Relaxed structures: amorphous Ge40Sb12Se48

A learned potential made each cell by melting and quenching, and DFT then relaxed it at 0 K.

A cell of the glass, with its volume free (Ge40Sb12Se48), relaxed in r2SCAN+rVV10:
100
Lattice="14.1479 0 0 0 14.1479 0 0 0 14.1479" pbc="T T T"
Se 4.672 3.754 0.009
Ge 13.412 8.135 0.123
Se 6.295 9.736 0.066
Ge 13.377 12.237 0.124
Sb 7.104 3.182 0.906
Sb 1.726 11.107 0.921
Se 11.316 7.048 0.975
Se 7.39 5.633 1.319
Se 2.351 0.605 1.44
Se 8.76 13.895 1.445
Ge 14.134 9.544 2.015
Ge 10.957 0.591 2.448
Se 9.964 2.884 2.446
Ge 0.922 3.106 2.398
Se 3.678 8.159 2.396
Se 12.218 10.832 2.531
Se 4.926 11.935 2.529
Se 0.553 5.871 2.553
Ge 12.296 6.012 2.886
Se 5.973 1.09 3.191
Ge 3.601 1.145 3.399
Ge 4.939 9.798 3.55
Ge 0.473 7.964 3.843
Se 7.202 9.074 3.778
Ge 11.572 3.788 3.912
Se 13.405 2.294 4.053
Se 2.6 3.093 4.248
Sb 8.781 11.647 4.214
Ge 6.312 13.005 4.187
Ge 4.32 5.398 4.422
Sb 7.392 3.651 4.59
Ge 11.182 10.103 4.64
Se 1.936 11.45 4.689
Se 9.763 0.001 4.838
Se 12.392 7.594 4.775
Se 8.613 6.048 5.146
Ge 6.357 7.107 5.071
Ge 2.995 13.595 5.083
Ge 3.632 9.943 5.649
Ge 1.929 8.173 5.828
Se 12.702 11.739 6.016
Se 5.385 3.991 6.164
Ge 10.923 3.351 6.321
Se 5.034 13.3 6.291
Se 2.829 6.053 6.414
Se 1.39 0.21 6.577
Ge 11.334 13.622 6.578
Sb 8.497 2.307 6.888
Se 10.025 8.968 6.979
Sb 8.314 10.841 7.024
Se 0.121 8.741 7.24
Ge 1.257 11.889 7.262
Se 6.216 7.969 7.364
Sb 12.599 1.65 7.593
Ge 8.698 6.716 7.643
Se 11.261 5.3 7.672
Sb 4.118 11.085 7.964
Se 9.958 12.56 8.301
Ge 4.394 6.592 8.46
Se 7.852 4.207 8.608
Ge 12.154 11.082 8.608
Ge 1.683 1.493 9.25
Se 3.371 8.77 9.379
Se 6.756 0.344 9.516
Se 3.581 3.169 9.52
Ge 10.114 4.205 9.538
Ge 0.958 9.321 9.499
Sb 10.631 1.594 9.742
Se 0.805 5.231 9.661
Se 13.314 13.011 9.679
Se 3.09 13.673 10.023
Se 11.858 7.498 10.334
Se 6.776 10.712 10.302
Sb 5.804 2.421 10.849
Ge 0.203 7.278 10.799
Ge 1.144 11.918 10.835
Ge 11.11 9.807 11.09
Ge 2.644 4.933 11.249
Ge 7.015 12.894 11.287
Se 6.868 7.05 11.405
Ge 0.46 1.502 11.523
Ge 10.516 5.711 11.52
Ge 12.255 2.229 11.739
Ge 4.202 0.593 11.924
Se 9.261 12.863 11.993
Ge 7.29 9.25 12.125
Se 8.405 2.588 12.691
Se 12.196 4.438 12.661
Se 12.997 10.141 12.709
Sb 2.385 9.398 12.848
Se 0.892 13.643 12.861
Se 1.379 3.285 12.994
Se 9.546 9.176 12.96
Ge 1.11 6.946 13.125
Se 5.51 13.172 13.112
Ge 8.714 6.629 13.213
Ge 9.397 0.557 13.499
Se 11.75 0.753 13.594
Ge 3.215 1.933 13.737
Sb 4.51 7.846 14.036

A cell of the glass, with its volume free (Ge40Sb12Se48), relaxed in r2SCAN+rVV10:
100
Lattice="14.0041 0 0 0 14.0041 0 0 0 14.0041" pbc="T T T"
Se 12.083 11.038 0.131
Se 12.636 3.347 0.183
Se 9.174 4.223 0.213
Se 11.585 7.254 0.191
Ge 0.441 4.902 0.283
Ge 6.606 11.543 0.574
Ge 8.423 9.905 0.845
Se 3.086 7.371 0.927
Se 13.903 0.367 0.987
Ge 7.432 7.746 1.631
Se 1.565 10.839 1.668
Se 10.283 0.221 1.853
Ge 7.833 0.759 1.853
Ge 11.24 11.942 2.204
Se 3.975 1.993 2.632
Ge 6.414 12.905 2.574
Ge 1.286 13.143 2.567
Sb 9.968 4.336 2.684
Ge 0.741 5.156 2.739
Sb 5.006 7.067 2.726
Ge 3.956 13.541 2.733
Se 9.741 10.198 2.795
Se 13.196 6.857 3.283
Ge 7.883 2.749 3.387
Ge 8.594 6.498 3.51
Se 4.662 9.521 3.616
Ge 5.697 4.082 3.798
Ge 13.186 12.085 3.832
Se 13.74 3.299 3.921
Ge 11.135 1.412 3.995
Se 2.66 5.546 4.185
Sb 7.954 12.099 4.573
Ge 2.907 1.78 4.85
Ge 12.253 5.21 4.896
Se 13.112 9.841 4.879
Se 10.071 7.638 5.021
Ge 6.47 9.945 5.143
Se 7.048 5.756 5.182
Se 8.992 1.704 5.257
Se 3.76 13.372 5.281
Se 11.632 13.289 5.373
Sb 1.555 9.875 5.664
Sb 6.319 0.095 5.76
Ge 1.809 7.085 5.819
Se 4.969 3.034 6.045
Ge 0.802 3.446 6.269
Ge 8.301 8.667 6.261
Se 13.97 5.882 6.867
Se 5.037 10.382 6.995
Se 3.849 7.005 7.149
Ge 12.697 0.47 7.216
Se 12.541 2.791 7.168
Se 9.306 10.686 7.165
Se 0.884 13.64 7.377
Ge 4.062 4.666 7.604
Ge 12.534 10.448 7.836
Sb 7.993 3.231 8.205
Se 7.743 7.68 8.324
Se 0.999 9.756 8.33
Se 6.915 13.621 8.289
Se 11.608 8.085 8.353
Se 10.902 13.888 8.618
Se 9.987 4.705 8.853
Sb 6.6 10.984 8.919
Sb 4.281 0.544 9.243
Sb 2.141 3.644 9.161
Se 5.919 4.75 9.246
Ge 9.516 9.198 9.231
Sb 1.67 6.426 9.822
Ge 1.515 13.872 9.754
Se 4.34 11.048 10.276
Ge 0.779 11.472 10.348
Ge 11.612 1.357 10.416
Se 12.409 11.104 10.37
Se 8.136 2.038 10.498
Ge 12.775 8.28 10.575
Sb 4.501 3.072 10.757
Se 0.004 1.382 10.933
Ge 10.154 3.399 10.906
Se 13.454 5.664 11.172
Se 3.774 6.955 11.289
Sb 9.34 12.32 11.31
Ge 4.895 13.079 11.399
Se 8.483 7.043 11.707
Ge 10.671 8.145 12.099
Se 1.474 10.008 12.122
Se 10.909 0.103 12.461
Ge 7.071 13.053 12.688
Ge 11.279 4.919 12.843
Ge 13.376 13.133 12.908
Ge 10.039 10.341 13.008
Se 3.184 13.477 13.086
Ge 13.952 7.172 13.238
Ge 3.751 5.758 13.321
Se 2.403 3.803 13.389
Se 7.251 1.26 13.596
Se 5.865 4.701 13.671
Ge 2.873 11.192 13.709
Ge 7.755 6.19 13.802
Se 4.949 10.008 13.859

A cell of the glass, with its volume free (Ge40Sb12Se48), relaxed in r2SCAN+rVV10:
100
Lattice="14.0402 0 0 0 14.0402 0 0 0 14.0402" pbc="T T T"
Se 12.829 6.468 0.141
Ge 7.07 4.805 0.294
Se 11.236 10.484 0.259
Sb 4.064 10.168 0.393
Se 0.794 9.791 0.761
Se 6.39 7.251 0.933
Ge 10.007 8.435 1.003
Se 0.601 13.689 1.284
Se 9.155 13.156 1.435
Ge 7.404 11.515 1.582
Ge 6.441 1.459 1.739
Se 11.759 2.683 1.813
Ge 9.375 2.917 1.842
Ge 13.64 7.98 1.78
Se 1.59 3.308 2.088
Se 8.859 5.243 2.051
Se 5.495 3.879 2.152
Se 8.628 9.709 2.729
Ge 10.674 11.264 2.667
Ge 3.571 12.218 2.899
Ge 1.292 1.162 3.006
Se 1.452 6.796 3.009
Ge 11.783 4.987 3.214
Se 6.048 12.472 3.257
Ge 12.197 9.082 3.506
Se 8.205 1.775 3.601
Ge 0.252 4.657 3.592
Se 3.563 0.647 3.66
Se 4.856 8.752 3.714
Ge 7.123 4.326 4.038
Ge 11.417 1.428 4.202
Se 0.232 10.204 4.274
Ge 6.072 6.826 4.628
Se 13.937 0.94 4.921
Se 11.142 3.671 5.201
Se 12.341 7.332 5.289
Sb 0.856 7.923 5.4
Se 3.107 11.603 5.436
Se 9.012 11.74 5.509
Se 4.996 3.252 5.631
Se 1.319 4.423 5.724
Ge 4.893 10.013 5.689
Ge 12.652 12.566 5.674
Ge 3.308 0.039 6.207
Se 7.85 8.04 6.172
Ge 7.266 10.385 6.348
Se 5.893 13.811 6.502
Sb 4.38 5.967 6.554
Se 11.324 0.378 6.91
Sb 11.582 9.995 7.246
Ge 6.116 2.105 7.317
Se 8.427 2.596 7.378
Sb 13.461 4.095 7.468
Se 4.146 8.63 7.51
Ge 9.139 13.172 7.598
Se 0.237 12.452 7.662
Ge 6.231 7.205 8.142
Se 10.429 5.965 8.39
Sb 0.164 9.88 8.424
Se 0.302 6.347 8.593
Se 7.167 10.845 8.725
Ge 5.698 12.744 8.723
Se 0.978 2.34 8.827
Se 3.415 12.177 8.864
Sb 9.898 8.413 9.06
Se 10.71 11.743 9.087
Ge 12.483 13.655 9.099
Se 4.989 2.141 9.403
Ge 8.776 2.544 9.748
Se 11.149 2.783 10.012
Se 3.337 6.514 10.055
Ge 6.049 0.321 10.57
Ge 11.057 5.234 10.619
Se 8.459 0.387 10.707
Se 7.532 4.27 10.689
Ge 13.6 5.575 10.715
Ge 1.033 3.61 10.827
Sb 4.93 8.31 11.044
Sb 13.001 10.502 11.038
Se 11.445 8.427 11.169
Ge 3.231 12.417 11.283
Se 8.003 7.303 11.535
Se 1 13.275 11.512
Sb 3.599 4.356 11.582
Ge 3.08 10.067 11.951
Ge 9.066 5.219 12.371
Ge 0.832 9.234 12.461
Ge 0.585 6.807 12.591
Se 11.753 13.717 12.703
Ge 11.259 2.017 12.758
Se 13.958 2.652 12.81
Ge 4.928 13.664 12.762
Sb 6.61 10.83 13.162
Ge 9.743 12.312 13.155
Ge 1.308 0.746 13.316
Se 3.516 1.612 13.357
Ge 4.426 7.658 13.598
Ge 7.971 8.536 13.56
Sb 2.642 5.7 13.948
Se 8.271 2.161 13.955

A cell of the glass, with its volume free (Ge40Sb12Se48), relaxed in r2SCAN+rVV10:
100
Lattice="14.0084 0 0 0 14.0084 0 0 0 14.0084" pbc="T T T"
Se 3.023 9.145 0.137
Ge 7.284 10.326 0.377
Se 9.793 5.761 0.477
Ge 13.361 9.057 0.656
Se 13.129 13.747 0.685
Ge 4.837 10.609 0.759
Ge 9.75 13.406 0.785
Ge 13.295 5.638 1.122
Sb 1.326 10.877 1.173
Sb 11.384 1.537 1.328
Ge 7.477 2.109 1.623
Ge 1.576 3.163 1.626
Ge 3.933 0.199 1.753
Ge 5.095 2.35 1.819
Ge 10.486 11.21 1.755
Sb 5.53 7.215 2.018
Se 7.725 13.805 2.11
Se 12.881 7.544 2.452
Se 8.418 10.134 2.51
Se 1.74 0.76 2.579
Se 13.31 3.757 2.567
Sb 2.782 7.126 3.022
Se 8.471 3.597 3.205
Ge 4.498 10.574 3.285
Se 12.24 10.992 3.381
Se 2.125 10.004 3.597
Se 2.505 4.389 3.717
Se 4.573 13.031 3.809
Se 10.909 0.918 3.852
Ge 4.747 3.62 3.888
Sb 6.685 5.384 3.99
Ge 1.979 12.971 4.529
Sb 13.245 0.574 4.974
Se 3.878 7.285 5.429
Ge 5.39 9.21 5.376
Sb 7.837 7.989 5.582
Ge 11.264 11.121 5.564
Sb 8.76 12.059 5.589
Se 5.132 2.17 5.776
Se 13.927 8.03 5.908
Se 12.009 4.31 6.422
Se 1.918 0.328 6.673
Se 12.666 12.724 6.747
Ge 13.618 2.631 6.817
Ge 12.021 9.041 7.03
Se 5.5 12.87 7.016
Se 1.687 3.878 7.062
Se 8.403 4.4 7.136
Se 2.408 10.835 7.082
Se 10.097 1.418 7.294
Ge 6.261 3.427 7.488
Sb 8.413 10.002 7.529
Ge 1.03 9.038 7.721
Ge 7.427 6.544 7.849
Sb 5.542 10.42 7.9
Ge 9.319 13.289 7.871
Se 10.796 7.167 8.054
Se 5.139 5.495 8.302
Ge 1.101 12.563 8.336
Ge 3.52 1.248 8.524
Ge 12.395 5.415 8.513
Ge 0.915 5.504 8.677
Ge 7.017 13.605 8.762
Se 2.266 7.473 8.99
Se 13.205 9.918 8.98
Se 13.279 1.73 9.134
Se 6.273 1.87 9.366
Ge 9.373 2.349 9.466
Se 3.418 13.061 9.846
Ge 10.566 12.406 9.904
Ge 11.64 3.463 9.965
Ge 1.629 2.223 10.073
Ge 8.454 7.435 10.064
Ge 6.321 11.78 10.413
Se 1.628 4.523 10.744
Ge 5.356 4.459 10.658
Se 7.935 5.074 10.906
Se 8.683 10.98 11.024
Se 9.907 0.458 11.064
Ge 6.416 8.234 11.423
Se 12.161 7.015 11.543
Se 4.906 10.06 11.555
Se 4.65 6.539 11.993
Ge 2.408 13.209 12.039
Se 0.643 11.555 12.145
Sb 12.534 13.204 12.177
Se 12.192 3.246 12.335
Se 1.566 1.395 12.357
Se 6.218 13.541 12.415
Sb 0.458 7.86 12.493
Ge 8.25 12.264 13.089
Ge 11.766 5.382 13.221
Ge 7.963 4.81 13.327
Se 8.185 2.44 13.373
Se 7.804 8.232 13.402
Ge 4.255 12.784 13.719
Se 4.304 3.539 13.894
Se 11.313 9.968 13.865
Ge 5.644 5.531 14.003
Se 1.364 5.904 13.99

A cell of the glass, with its volume free (Ge40Sb12Se48), relaxed in r2SCAN+rVV10:
100
Lattice="14.0214 0 0 0 14.0214 0 0 0 14.0214" pbc="T T T"
Ge 6.712 14.017 0.029
Se 11.16 8.652 0.095
Se 4.905 4.194 0.236
Ge 11.543 12.494 0.247
Se 11.017 4.963 0.297
Ge 12.978 2.251 0.379
Ge 7.284 3.739 0.379
Se 0.778 0.605 0.486
Se 4.242 7.85 0.836
Se 7.343 11.942 0.999
Se 7.8 6.012 1.303
Se 0.714 10.972 1.649
Ge 3.733 1.745 1.729
Ge 7.489 1.675 1.684
Sb 12.896 6.144 1.714
Ge 3.223 11.664 1.704
Ge 5.281 6.005 1.806
Ge 9.769 1.139 2.403
Se 11.458 11.502 2.45
Ge 12.902 3.587 2.506
Ge 2.057 4.046 2.991
Se 7.509 9.102 3.094
Se 5.72 1.898 3.199
Ge 10.568 3.297 3.339
Ge 9.005 5.303 3.341
Ge 13.706 12.781 3.252
Se 2.667 13.558 3.312
Se 3.562 9.825 3.471
Se 1.506 6.39 3.825
Se 10.422 7.168 3.998
Sb 9.742 12.918 3.979
Se 0.325 2.736 4.17
Ge 5.818 10.273 4.219
Se 6.188 12.597 4.378
Sb 5.178 6.37 4.505
Se 0.076 10.936 4.845
Se 7.447 5.235 5.169
Sb 3.685 4.031 5.265
Ge 8.513 8.431 5.333
Se 11.66 13.881 5.439
Se 8.085 1.088 5.526
Sb 3.96 13.237 5.549
Se 10.876 3.39 5.749
Ge 11.753 5.718 5.71
Ge 0.29 5.817 5.854
Se 10.054 10.326 6.001
Sb 3.027 10.448 6.106
Se 5.55 9.533 6.438
Se 0.122 8.18 6.615
Se 5.228 2.49 6.72
Sb 12.582 11.827 6.786
Ge 8.473 3.088 6.95
Se 0.647 13.412 7.179
Ge 8.165 13.732 7.502
Sb 2.493 5.035 7.703
Se 4.746 6.461 7.879
Ge 8.636 11.195 7.924
Ge 10.988 6.472 8.033
Se 13.953 3.108 8.189
Ge 8.741 7.729 8.275
Ge 13.055 7.721 8.641
Se 5.975 13.888 8.571
Ge 3.908 2.925 8.72
Ge 0.542 0.923 8.947
Se 9.172 1.494 8.97
Se 2.878 9.566 9.018
Se 2.919 0.75 9.242
Se 10.381 12.341 9.383
Se 7.997 5.657 9.608
Se 11.016 4.685 9.71
Ge 5.23 9.56 9.778
Se 13.273 9.824 9.829
Ge 5.598 5.645 9.941
Ge 6.932 1.543 10.077
Se 0.561 6.399 10.079
Ge 13.317 4.293 10.223
Se 9.469 8.713 10.475
Ge 11.067 10.475 10.623
Ge 7.089 11.764 10.776
Ge 5.091 3.289 10.898
Ge 2.381 11.028 10.923
Se 13.493 0.558 11.003
Se 5.407 7.589 11.392
Se 4.812 11.128 11.795
Ge 1.938 0.648 11.922
Se 7.815 13.988 11.878
Se 2.26 3.134 12.085
Ge 8.181 6.112 12.17
Sb 10.876 6.745 12.236
Ge 13.805 7.87 12.155
Se 8.42 3.621 12.356
Ge 0.004 3.681 12.596
Se 2.02 9.109 12.633
Ge 3.341 6.913 12.724
Sb 7.828 10.298 13.041
Ge 10.452 10.677 13.012
Sb 0.101 12.289 13.512
Se 0.616 5.807 13.743
Se 4.41 0.355 13.789
Sb 10.681 0.987 13.873

A cell of the glass, with its volume free (Ge40Sb12Se48), relaxed in r2SCAN+rVV10:
100
Lattice="14.015 0 0 0 14.015 0 0 0 14.015" pbc="T T T"
Sb 2.497 11.242 0.519
Se 10.795 2.551 0.776
Sb 1.1 3.857 0.876
Se 4.187 7.355 0.851
Se 11.862 9.287 0.976
Se 6.454 4.094 1.184
Ge 6.166 11.099 1.211
Se 7.5 13.075 1.499
Se 1.218 8.364 1.625
Se 7.363 9.209 2.07
Se 12.416 5.783 2.44
Se 4.18 11.51 2.44
Ge 10.106 6.822 2.536
Sb 0.508 12.257 2.47
Ge 5.367 5.996 2.593
Ge 13.546 9.752 2.669
Se 1.823 1.177 2.85
Ge 11.427 3.544 2.955
Se 5.308 1.438 3.168
Se 3.179 4.781 3.446
Se 11.883 13.823 3.534
Se 9.258 4.582 3.596
Ge 3.376 2.457 4.116
Ge 6.378 9.097 4.236
Sb 13.517 1.822 4.29
Se 4.049 8.502 4.53
Se 9.896 11.085 4.468
Se 8.572 0.867 4.656
Se 7.459 7.114 4.991
Ge 10.387 8.563 4.977
Sb 13.159 8.646 5.069
Sb 1.763 11.893 5.089
Ge 6.426 1.653 5.243
Ge 1.92 6.219 5.183
Ge 11.548 12.581 5.545
Se 6.305 11.035 5.597
Se 0.381 4.359 5.742
Se 6.109 3.936 5.763
Ge 0.984 0.282 5.987
Ge 9.52 3.96 6.05
Ge 13.517 11.005 6.129
Se 11.512 2.415 6.311
Ge 3.117 1.502 6.427
Ge 10.054 0.445 6.568
Ge 8.497 11.6 6.55
Ge 4.622 7.967 6.837
Se 5.191 0.371 6.856
Se 10.89 5.927 6.93
Se 3.573 5.781 7.172
Ge 9.254 9.288 7.222
Ge 7.151 7.924 7.277
Ge 13.072 4.714 7.804
Ge 7.119 3.579 7.989
Se 13.681 0.373 8.058
Se 13.955 7.15 8.13
Se 2.922 9.179 8.06
Se 2.569 2.741 8.5
Se 13.697 10.523 8.471
Se 9.062 1.064 8.648
Se 7.433 6.03 8.807
Se 2.956 12.728 8.849
Ge 9.796 5.099 9.064
Ge 2.294 6.885 9.12
Ge 0.591 12.55 9.221
Se 10.04 9.366 9.467
Se 6.178 10.219 9.565
Ge 8.546 12.816 9.571
Sb 4.928 3.68 9.78
Ge 2.861 0.812 10.034
Se 11.011 12.604 10.159
Ge 10.616 7.166 10.258
Ge 13.096 7.095 10.416
Ge 3.821 9.995 10.357
Se 5.162 1.155 10.572
Se 4.644 7.483 10.989
Sb 12.403 2.961 11.202
Se 0.118 5.114 11.252
Ge 10.693 0.555 11.608
Se 0.269 12.544 11.579
Se 7.128 3.531 11.74
Sb 6.841 8.997 11.743
Se 0.228 8.748 11.756
Se 8.184 0.223 11.852
Ge 1.54 0.513 12.177
Ge 11.475 11.095 12.232
Sb 3.012 3.907 12.542
Se 10.325 7.721 12.558
Se 9.065 10.488 12.923
Se 5.545 10.969 12.927
Ge 4.58 6.081 12.958
Ge 11.049 4.293 13.178
Ge 6.99 5.435 13.243
Sb 5.349 2.243 13.342
Sb 13.62 1.762 13.588
Ge 8.789 12.7 13.584
Se 3.275 13.681 13.571
Se 11.151 13.193 13.762
Ge 13.56 7.904 13.934
Ge 13.147 5.454 13.973
Ge 9.382 5.972 13.95
